Relaxed point defects in NiV9O15 (P-1)

Each is one defect in a periodic cell, named by the atoms that it adds and removes. Nearby atoms may have rearranged, and its site needn't be the most stable one. Unless it was free, the lattice is the bulk crystal's, which may come from another functional.

One O vacancy (Ni4O59V36, net moment 62 μB), relaxed in r2SCAN:
99
Lattice="-4.0378 7.9215 0.072 -4.6836 0.425 8.5289 10.0715 0.3645 8.3811" pbc="T T T"
O -2.805 5.87 0.303
O -0.132 0.181 1.402
V -1.044 1.991 1.864
O -1.563 3.857 2.065
O 2.157 0.604 3.144
O -3.142 5.907 3.156
V -3.639 7.787 3.346
O 0.541 4.422 3.618
V -1.356 5.236 3.579
O -0.498 1.669 3.727
O -5.561 7.121 3.816
O 4.22 1.202 4.712
O -0.845 6.651 4.828
V 3.691 3.084 4.867
O -1.879 3.893 4.924
V -3.692 3.105 4.961
V 0.016 3.084 4.978
V 2.312 0.54 5.182
V 6.033 0.542 5.177
V -1.344 0.556 5.267
O 1.804 2.418 5.386
O 2.84 4.855 5.386
O -3.489 7.731 5.359
O -4.548 4.872 5.482
O 6.535 1.967 6.417
O -0.85 1.987 6.536
O 0.225 4.461 6.483
Ni 3.412 6.309 6.606
O 1.429 7.159 6.578
Ni -3.951 6.334 6.672
V -0.296 6.331 6.701
O -5.953 7.22 6.703
V 2.026 3.811 6.9
V 5.696 3.805 6.915
O -3.467 3.009 7.049
O 3.91 2.996 6.955
V -5.369 3.811 6.99
V -1.685 3.838 6.985
O 5.212 5.646 7.118
O -1.195 8.147 7.139
O -2.163 5.693 7.191
O 1.498 2.473 8.239
O 2.484 5.204 8.184
O 3.574 7.711 8.223
V 3.401 1.648 8.312
V 7.018 1.64 8.318
O -4.872 5.208 8.264
O -3.838 7.761 8.331
V -4.038 1.706 8.408
V -0.262 1.718 8.376
V 1.707 7.037 8.589
V 5.348 7.032 8.606
O 5.162 0.971 8.691
O 6.252 3.483 8.731
O -0.099 6.261 8.739
V -5.656 6.975 8.656
V -2.034 7.068 8.68
O -1.14 3.497 8.813
O 3.512 3.032 9.807
O 2.533 0.579 9.851
O -3.84 3.046 9.878
V 3.037 4.878 9.998
V 6.713 4.891 10
O -2.547 5.722 10.02
O 4.825 5.691 9.961
V -4.333 4.906 10.095
V -0.66 4.93 10.063
O 7.303 1.526 10.33
Ni -2.054 2.41 10.321
V 1.642 2.388 10.286
Ni 5.323 2.381 10.308
O -0.123 1.57 10.368
O 1.124 4.265 10.513
O 2.197 6.72 10.497
O -5.194 6.743 10.571
O 5.899 3.836 11.522
O 4.849 0.992 11.637
O -1.469 3.875 11.581
O -0.445 6.31 11.597
V 2.696 8.137 11.733
V -4.689 8.172 11.797
V -0.948 8.183 11.793
V 1.349 5.642 12.028
V 5.044 5.601 12.037
O 3.232 4.815 12.067
V -2.332 5.635 12.098
O 2.187 2.066 12.156
O -2.87 7.523 12.249
O 6.916 1.587 13.181
O 1.858 7.042 13.289
V 2.698 3.473 13.414
O 0.817 4.299 13.372
V 5 0.927 13.654
O 4.491 2.802 13.846
O -0.798 8.12 13.808
O 2.925 4.851 14.93
V 2.384 6.723 15.166
O 1.53 8.54 15.605
O 4.151 2.848 16.713
